Relaxed surfaces of GaN (Pm-3n)

Miller indices refer to the conventional cell with roughly a = 5.5 Å. A slab's termination, or an adsorbate's site, needn't be the most stable one. Unless it was free, the lattice is the bulk crystal's, which may come from another functional.

A (110) slab with H added as an adsorbate (12 Ga, 1 H and 12 N atoms, net moment 1 μB), relaxed in r2SCAN with the first 12 atoms held:
25
Lattice="5.5093 0 0 0 7.7913 0 0 0 19.7835" pbc="T T F"
N 0 4.824 5.749
N 2.755 6.863 5.749
Ga 2.755 0.816 6.062
Ga 0 3.08 6.062
Ga 1.377 5.843 6.603
Ga 4.132 5.843 6.603
N 1.377 1.948 6.748
N 4.132 1.948 6.748
N 2.755 4.862 7.629
N 0 6.825 7.629
Ga 0 0.948 7.72
Ga 2.755 2.948 7.72
Ga 2.755 4.856 9.579
Ga 0.001 6.797 9.564
N 0.001 0.979 9.657
N 2.754 2.928 9.655
N 1.378 5.848 10.54
N 4.132 5.848 10.537
Ga 1.394 1.929 10.647
Ga 4.116 1.93 10.646
Ga 2.755 6.982 11.204
N 2.755 0.946 11.558
N 5.509 3 11.575
Ga 5.508 4.978 11.682
H 5.508 2.731 12.559

A (110) slab (12 Ga and 12 N atoms), relaxed in r2SCAN with the first 12 atoms held:
24
Lattice="5.5093 0 0 0 7.7913 0 0 0 19.7835" pbc="T T F"
N 0 4.824 5.749
N 2.755 6.863 5.749
Ga 2.755 0.816 6.062
Ga 0 3.08 6.062
Ga 1.377 5.843 6.603
Ga 4.132 5.843 6.603
N 1.377 1.948 6.748
N 4.132 1.948 6.748
N 2.755 4.862 7.629
N 0 6.825 7.629
Ga 0 0.948 7.72
Ga 2.755 2.948 7.72
Ga 2.755 4.844 9.563
Ga 0 6.844 9.564
N 0.001 0.968 9.655
N 2.755 2.93 9.655
N 1.378 5.845 10.535
N 4.132 5.845 10.535
Ga 1.378 1.949 10.681
Ga 4.132 1.949 10.681
Ga 0 4.713 11.222
Ga 2.755 6.977 11.222
N 2.755 0.929 11.536
N 0.001 2.969 11.535
